Relaxed structures from a DFT study of a Si dangling bond (backed by two Si and one O) near the interface of Al-doped HfO2/SiO2 on Si(001)

They can include metastable forms and reference structures, such as a clean host or a free molecule. Learned potentials proposed many of the starting structures, and made any amorphous part.

A periodic cell (Al8H7Hf60O260Si244, charge -1), relaxed in HSE06:
579
Lattice="10.8885 10.8885 0 -10.8885 10.8885 0 1.0586 -0.7859 38.2747" pbc="T T T"
O 0.195 5.349 0
O -2.564 18.899 -0.003
O -7.891 13.682 0.149
O 2.999 13.676 0.137
Si -1.002 15.049 0.08
Si -1.475 9.187 0.299
Si -1.472 20.055 0.3
Si -8.903 12.438 0.415
Si 1.936 12.468 0.425
Si -0.918 4.239 0.491
Si 1.236 6.486 0.548
Si 1.218 17.352 0.514
Si -3.616 6.92 0.567
Si -4.407 11.648 0.584
Si 6.472 11.638 0.587
Si -3.582 17.762 0.585
Si -6.057 9.93 0.667
Si 4.825 9.918 0.673
Si -6.764 14.728 0.672
Si 4.105 14.733 0.67
Si 0.175 13.588 1.602
Si 0.25 2.6 1.687
Si 0.122 8.132 1.749
Si -2.541 10.78 1.707
Si 8.337 10.759 1.704
Si 0.114 18.99 1.744
Si -5.184 8.116 1.842
Si 5.724 8.102 1.832
Si -7.878 10.842 1.802
Si 3.001 10.861 1.788
Si -2.36 16.161 1.758
Si 2.868 16.302 1.85
Si -2.463 5.361 1.857
Si 2.894 5.419 1.854
Si -5.213 13.472 1.862
Si 5.654 13.464 1.854
Si -1.154 1.26 3.03
Si -9.329 9.454 3.047
Si -1.123 12.189 2.995
Si -3.856 3.981 3.138
Si -6.608 6.767 3.139
Si 4.296 6.779 3.149
Si 1.572 9.476 3.057
Si 1.529 14.84 3.127
Si -3.814 14.902 3.1
Si 1.558 3.973 3.155
Si -1.157 6.767 3.208
Si -3.809 9.433 3.207
Si 7.074 9.422 3.216
Si -1.183 17.619 3.177
Si -6.604 12.188 3.253
Si 4.273 12.184 3.26
Si -10.676 10.815 4.431
Si 0.206 10.837 4.418
Si -2.473 13.522 4.439
Si -2.478 2.628 4.463
Si -5.233 5.374 4.471
Si 0.217 5.365 4.505
Si -7.975 8.126 4.474
Si 2.916 8.131 4.475
Si -5.21 10.803 4.535
Si 5.675 10.802 4.533
Si 2.904 13.566 4.546
Si -5.214 16.256 4.454
Si 0.214 16.25 4.484
Si -2.5 8.09 4.585
Si -7.971 13.555 4.558
Si -2.491 18.961 4.572
Si 4.312 4.04 5.845
Si 1.584 6.742 5.836
Si -1.114 9.482 5.843
Si -3.841 12.196 5.834
Si 1.544 12.175 5.85
Si 7.038 12.186 5.847
Si -1.153 14.897 5.839
Si 1.575 17.621 5.827
Si -1.122 20.356 5.845
Si 1.544 1.281 5.854
Si -1.154 4.008 5.851
Si -3.891 6.719 5.881
Si 6.999 6.718 5.876
Si -6.609 9.458 5.864
Si 4.28 9.46 5.869
Si 4.3 14.92 5.85
Si 0.202 2.654 7.219
Si -2.516 5.362 7.228
Si 2.953 5.396 7.193
Si -5.255 8.093 7.226
Si 0.217 8.099 7.196
Si 5.637 8.09 7.224
Si -7.968 10.825 7.222
Si -2.494 10.832 7.187
Si 2.917 10.829 7.22
Si 8.397 10.826 7.191
Si 0.199 13.545 7.213
Si -5.222 13.551 7.189
Si 5.663 13.553 7.195
Si -2.514 16.247 7.221
Si 2.947 16.286 7.192
Si 0.219 18.981 7.194
Si 1.591 4.035 8.54
Si -3.868 9.485 8.54
Si 7.019 9.482 8.542
Si 1.587 14.923 8.539
Si -1.161 1.288 8.567
Si -3.885 4.007 8.579
Si -6.612 6.735 8.583
Si 4.28 6.737 8.584
Si -1.149 6.753 8.57
Si -9.337 9.45 8.564
Si 1.553 9.454 8.565
Si -6.587 12.202 8.56
Si -1.16 12.179 8.564
Si 4.298 12.201 8.563
Si -3.884 14.897 8.574
Si -1.15 17.638 8.568
Si 0.183 -0.083 9.923
Si -2.529 2.631 9.918
Si 2.933 2.678 9.916
Si -5.244 5.376 9.93
Si 0.245 5.394 9.91
Si 5.646 5.375 9.929
Si -7.979 8.103 9.918
Si -2.526 8.133 9.915
Si 2.909 8.104 9.918
Si 8.363 8.131 9.915
Si -5.212 10.845 9.92
Si 0.181 10.807 9.922
Si 5.676 10.845 9.92
Si -2.531 13.52 9.915
Si 2.931 13.567 9.916
Si 0.244 16.282 9.91
Si 1.558 1.289 11.231
Si -1.132 3.997 11.197
Si -6.604 9.474 11.222
Si 4.284 9.474 11.223
Si 1.557 12.178 11.231
Si -1.134 14.885 11.195
Si 4.294 4.021 11.303
Si -3.901 6.781 11.254
Si 1.574 6.765 11.317
Si 6.987 6.78 11.254
Si -1.196 9.489 11.322
Si 9.692 9.488 11.322
Si -3.861 12.186 11.337
Si 7.027 12.185 11.338
Si 4.293 14.909 11.303
Si 1.573 17.653 11.317
Si -2.469 5.398 12.49
Si -2.469 16.286 12.49
Si 0.169 2.613 12.578
Si -5.3 8.131 12.621
Si 5.588 8.13 12.62
Si -7.937 10.846 12.568
Si 2.95 10.847 12.568
Si 0.168 13.502 12.578
Si 2.964 5.408 12.665
Si 0.181 8.135 12.659
Si -5.227 13.561 12.679
Si 5.661 13.561 12.679
Si 2.964 16.296 12.665
Si 0.181 19.024 12.659
Si -2.54 10.825 12.762
Si 8.349 10.824 12.762
Si 1.551 3.994 13.865
Si -3.835 4.134 13.9
Si -1.196 6.734 13.947
Si -9.308 9.519 13.946
Si 1.58 9.519 13.946
Si 1.551 14.882 13.865
Si -3.835 15.022 13.9
Si -1.196 17.622 13.947
Si -6.598 12.169 13.998
Si 4.291 12.169 13.998
Si -1.156 1.325 14.1
Si -6.586 6.759 14.086
Si 4.303 6.758 14.086
Si -3.982 9.452 14.063
Si 6.907 9.452 14.062
Si -1.156 12.214 14.1
Si -3.005 7.629 15.139
Si 7.883 7.628 15.138
Si 2.74 2.518 15.221
Si -0.002 5.124 15.174
Si -4.666 5.902 15.201
Si 6.222 5.902 15.201
Si 2.739 13.407 15.221
Si -0.002 16.012 15.174
Si 0.586 0.256 15.321
Si -2.304 3.042 15.272
Si -7.855 8.322 15.335
Si 3.033 8.322 15.335
Si 0.585 11.145 15.321
Si -2.305 13.93 15.273
Si -5.628 10.536 15.416
Si 5.26 10.536 15.416
O -1.125 4.078 15.729
O -1.125 14.967 15.729
O 1.643 1.418 15.755
O -6.741 9.408 15.826
O 4.147 9.408 15.826
O 1.642 12.307 15.755
H 3.352 3.18 16.399
H 3.351 14.069 16.399
O 0.802 5.638 16.487
H -2.65 7.954 16.538
H 8.239 7.954 16.537
O 0.802 16.528 16.487
O 2.261 7.789 16.679
O -3.093 13.566 16.658
O 7.795 13.566 16.657
O 2.261 18.678 16.679
O -4.771 5.435 16.773
O 6.118 5.434 16.773
O 0.257 10.452 16.769
O 11.145 10.452 16.769
O -5.204 11.165 16.848
O 5.684 11.165 16.848
Si 1.176 6.867 17.445
Si 1.177 17.756 17.445
O -1.194 1.43 17.83
O -0.188 7.645 17.81
O -1.193 12.318 17.831
O -0.187 18.535 17.809
Si -0.387 10.973 18.143
Si 10.501 10.974 18.143
Si -2.606 13.034 18.101
Si 8.282 13.034 18.1
O 4.028 5.149 18.234
O 4.028 16.037 18.235
Si -5.312 5.593 18.27
Si 5.577 5.594 18.27
Si -4.897 11.002 18.432
Si 5.991 11.002 18.432
O -4.369 9.511 18.72
O 6.521 9.512 18.719
O -1.372 9.815 18.675
O 9.518 9.815 18.676
O -3.692 12.041 18.709
O 7.196 12.042 18.709
O 1.77 6.306 18.832
O -5.181 7.097 18.822
O 5.709 7.097 18.821
O 1.769 17.194 18.832
O -2.613 7.578 18.973
O 8.277 7.578 18.973
Si -1.146 8.238 18.956
Si -1.145 19.126 18.956
O -2.366 3.284 19.222
O -2.366 14.172 19.223
O -4.548 15.527 19.311
O 6.341 15.527 19.311
O 0.654 0.412 19.354
Si 2.908 5.307 19.376
Si -4.086 8.109 19.435
Si 6.803 8.109 19.434
O 0.654 11.299 19.354
O -6.102 11.355 19.433
O 4.786 11.354 19.434
Si 2.907 16.195 19.376
O 2.261 3.85 19.71
O 2.26 14.739 19.71
Si -3.338 4.106 20.209
Si -3.338 14.994 20.209
O -0.459 8.083 20.408
O -0.458 18.971 20.408
O 3.565 5.919 20.722
O 3.564 16.807 20.722
O -2.415 5.315 20.804
O -2.415 16.204 20.804
Si 0.239 0.758 20.88
Si 0.239 11.645 20.88
O -4.147 8.175 21.047
O 6.741 8.175 21.046
O -1.388 11.87 20.959
O 9.5 11.871 20.959
Si 2.238 3.106 21.142
Si 2.238 13.994 21.142
O 0.93 2.146 21.338
O -4.069 11.099 21.323
O 6.819 11.099 21.323
O 0.93 13.033 21.338
Hf -6.059 11.611 21.403
Hf 4.83 11.611 21.403
O -7.339 13.145 21.443
O 3.55 13.145 21.441
O -3.985 14.143 21.442
O 6.904 14.142 21.442
O 0.608 10.411 21.861
Si -2.608 11.348 21.857
Si 8.281 11.348 21.857
O 0.608 21.3 21.861
Si -1.817 5.682 22.246
O 1.876 7.907 22.196
Hf -0.032 8.583 22.222
O -7.072 10.183 22.212
O 3.816 10.183 22.213
Si -1.817 16.571 22.246
O 1.876 18.795 22.196
Hf -0.032 19.472 22.222
O 2.07 4.288 22.27
O 2.07 15.175 22.271
O -0.265 5.434 22.527
Hf 2.954 6.329 22.526
Al -3.302 8.478 22.492
Al 7.586 8.478 22.492
O -2.08 9.864 22.516
O 8.809 9.864 22.515
O -0.265 16.322 22.527
Hf 2.953 17.218 22.526
O -1.949 7.299 22.642
O -1.949 18.188 22.642
O -2.787 12.22 23.235
O 8.101 12.22 23.235
O -2.74 4.808 23.286
O -2.74 15.696 23.286
O -5.612 12.432 23.401
O 5.277 12.432 23.401
Hf -4.105 13.844 23.404
Hf 6.783 13.844 23.404
O -6.725 7.56 23.508
O 4.164 7.561 23.509
Al 0.819 4.451 23.573
Al 0.819 15.339 23.573
Hf -8.008 9.347 23.662
Hf 2.88 9.348 23.663
O -3.963 8.883 24.076
O 6.926 8.884 24.075
O 0.761 8.783 24.244
O 0.761 19.671 24.244
O 1.866 5.771 24.28
O -5.758 14.721 24.338
O 5.132 14.721 24.339
O 1.866 16.659 24.28
O -0.51 3.761 24.603
O -0.51 14.649 24.604
O 2.002 3.187 24.674
Hf -2.369 10.6 24.685
Hf 8.518 10.599 24.684
O -8.207 11.252 24.674
O 2.682 11.253 24.675
O -0.609 11.479 24.682
O 10.278 11.477 24.68
O 2.003 14.076 24.676
Hf -7.048 13.037 24.786
Hf 3.841 13.037 24.788
Hf -5.356 7.845 25.243
Hf 5.533 7.845 25.243
Hf -2.16 5.04 25.258
O -3.973 6.122 25.304
O 6.915 6.123 25.303
Hf -2.16 15.929 25.259
O -6.952 9.205 25.434
O 3.937 9.205 25.435
O -3.374 14.255 25.381
O 7.515 14.254 25.381
Hf 0.318 2.081 25.467
Hf 0.318 12.972 25.47
O -0.72 6.273 25.798
O -0.72 17.162 25.798
O 4.287 6.199 25.924
O -3.312 11.688 25.899
O 7.576 11.687 25.899
O 4.287 17.087 25.924
Hf 0.124 8.122 26.032
O -1.613 9.272 26.038
O 9.276 9.271 26.037
Hf 0.124 19.01 26.032
Hf 2.462 5.157 26.085
Hf 2.462 16.044 26.086
Hf 5.698 4.686 26.158
Hf 5.698 15.574 26.158
O -6.441 12.129 26.478
O 4.448 12.129 26.48
O 3.851 3.71 26.628
O 3.853 14.598 26.628
Hf -7.908 10.628 26.729
Hf 2.981 10.629 26.731
O 1.61 1.438 26.864
O 1.61 12.326 26.867
O 1.524 6.747 27.017
O -4.642 8.434 27.021
O 6.248 8.435 27.021
O 1.524 17.635 27.017
O 1.43 9.284 27.124
O 1.429 20.172 27.125
O -0.811 2.194 27.192
O 0.95 4.232 27.152
Hf -2.825 13.096 27.208
O -0.811 13.082 27.195
Hf 8.063 13.095 27.208
O 0.95 15.119 27.152
O -2.228 4.599 27.357
O -2.228 15.487 27.356
O -4.642 14.086 27.595
O 6.248 14.086 27.596
O -4.794 5.801 27.92
O 6.095 5.802 27.919
O -0.874 7.654 27.886
O -0.875 18.542 27.885
Hf -0.483 5.623 28.011
Hf -0.482 16.511 28.013
Hf 8.729 9.249 28.052
Hf -2.158 9.251 28.054
O -7.072 9.044 28.235
O 3.816 9.045 28.235
Hf -6.46 13.226 28.345
Hf 4.429 13.227 28.348
O -2.951 11.211 28.359
O 7.938 11.211 28.359
Hf 0.98 2.572 28.52
Hf 0.983 13.46 28.525
O -7.8 11.611 28.624
O 3.089 11.612 28.626
Hf -5.287 7.636 28.743
Hf 5.602 7.636 28.742
Hf 2.025 7.939 28.667
Hf 2.025 18.825 28.668
O 3.603 6.574 29.029
O 3.604 17.463 29.033
O 2.774 3.357 29.116
O -0.67 9.989 29.077
O 10.218 9.987 29.076
O 2.776 14.247 29.117
Hf -3.794 4.663 29.206
Hf -3.795 15.553 29.205
O -3.253 8.217 29.339
O 7.635 8.217 29.339
O -2.943 13.666 29.439
O 7.946 13.665 29.439
O -0.064 4.053 29.484
O -5.471 11.78 29.51
O 5.418 11.779 29.512
O -0.062 14.942 29.485
O 0.764 6.535 29.608
O 0.764 17.423 29.608
O 5.208 3.847 29.834
O -1.978 5.728 29.771
O 5.211 14.734 29.835
O -1.98 16.616 29.77
Hf -7.04 10.282 29.943
Hf 3.848 10.283 29.946
O -9.022 9.432 30.141
O 1.867 9.432 30.142
Hf -3.49 11.913 30.107
Hf 7.399 11.912 30.108
Hf 3.596 4.986 30.237
Hf 3.599 15.874 30.241
O 0.838 1.494 30.316
O 0.84 12.384 30.321
O 6.451 6.281 30.45
O -4.437 6.28 30.451
O -5.839 8.646 30.489
O 5.049 8.646 30.489
Al -2.809 7.065 30.744
Al 8.08 7.064 30.744
Hf 0.062 10.453 30.783
Hf 10.95 10.451 30.781
Hf 0.043 5.32 31.058
Hf 0.045 16.205 31.064
O -1.976 11.046 31.161
O 8.913 11.045 31.162
O 1.969 4.819 31.462
O 1.973 15.711 31.462
O 4.036 6.12 31.822
O -7.071 10.785 31.828
O 3.819 10.781 31.833
O -4.333 11.167 31.849
O 4.042 17.004 31.828
Al 1.219 2.184 31.934
O 6.557 11.166 31.851
Al 1.218 13.072 31.945
O -1.416 6.6 32.036
O -3.404 8.223 32.006
O 7.484 8.222 32.005
O -1.413 17.491 32.034
O -0.786 9.14 32.236
O 10.104 9.142 32.237
Hf -5.453 7.593 32.28
Hf 5.435 7.594 32.279
O -0.011 3.449 32.377
O -0.008 14.345 32.377
O 0.926 7.032 32.532
O 0.928 17.922 32.532
O 0.574 0.646 32.65
O 2.763 2.461 32.654
Si -5.742 10.872 32.698
Si 5.148 10.871 32.702
O 0.569 11.53 32.651
O 2.767 13.349 32.655
Hf -2.923 9.995 32.773
Hf 7.964 9.993 32.774
Si -0.508 7.679 32.907
Si -0.505 18.568 32.906
O -4.611 6.029 33.227
O 6.274 6.03 33.223
O -3.605 14.324 33.165
O 7.286 14.322 33.163
Hf 2.554 6.007 33.27
O 5.684 9.449 33.264
O -5.209 9.45 33.262
Hf 2.556 16.896 33.277
O -7.362 7.983 33.371
O 3.53 7.98 33.379
O -5.774 12.257 33.498
O 5.119 12.258 33.498
O 4.693 3.908 33.551
O -1.723 12.305 33.626
O 9.167 12.303 33.622
O 4.695 14.796 33.562
Si 3.945 2.471 33.733
Si 3.946 13.356 33.739
Si -4.694 15.429 33.776
Si 6.197 15.427 33.776
Si 0.065 3.705 34.046
Si -0.201 0.926 34.057
Si -0.202 11.818 34.06
Si 0.066 14.598 34.054
O 1.06 4.908 34.22
Si -2.59 13.606 34.238
Si 8.298 13.602 34.235
O 1.063 15.801 34.218
O -0.776 7.962 34.498
O -0.774 18.852 34.497
O -1.464 3.842 34.583
O 0.541 13.133 34.64
O -1.466 14.737 34.574
O 0.53 2.243 34.656
Si -7.677 8.843 34.727
Si 3.211 8.841 34.733
O -7.397 10.433 34.678
O -3.274 10.414 34.69
O 3.504 10.427 34.69
O 7.617 10.415 34.693
O 3.465 5.849 35.016
O 1.623 8.622 34.972
O -0.226 10.519 34.989
O 10.669 10.519 34.991
O 3.467 16.753 35.025
O 1.628 19.506 34.982
O 3.508 2.095 35.257
O -4.256 4.562 35.315
O 3.51 12.978 35.261
O -4.272 15.46 35.316
Si 0.129 8.987 35.443
O -3.4 12.927 35.442
O 7.502 12.925 35.449
Si 0.131 19.871 35.446
O -6.839 8.216 35.946
Si -3.806 11.401 35.863
Si 7.083 11.4 35.868
Si -7.002 11.511 35.864
Si 3.884 11.51 35.882
O 4.028 8.199 35.96
O -5.415 11.343 36.152
O 5.477 11.347 36.158
Si 3.903 6.622 36.346
Si 3.918 17.53 36.35
Si -4.5 4.949 36.843
Si 6.386 4.95 36.849
O 5.312 6.144 36.946
O -5.548 6.163 36.927
O -0.022 8.869 37.03
O -0.026 19.761 37.033
O -7.969 11.131 37.117
O 2.914 11.128 37.125
O -3.048 11.094 37.251
O 7.847 11.103 37.257
O -3.117 5.419 37.491
O 2.806 6.488 37.502
H -5.282 8.827 37.527
H 5.61 8.823 37.529
O -3.132 16.325 37.493
O 2.849 17.423 37.529
H -0.515 2.903 37.55
O -5.042 14.525 37.588
O 5.845 14.535 37.591
O 1.277 15.45 38.198
O -1.498 7.228 38.27
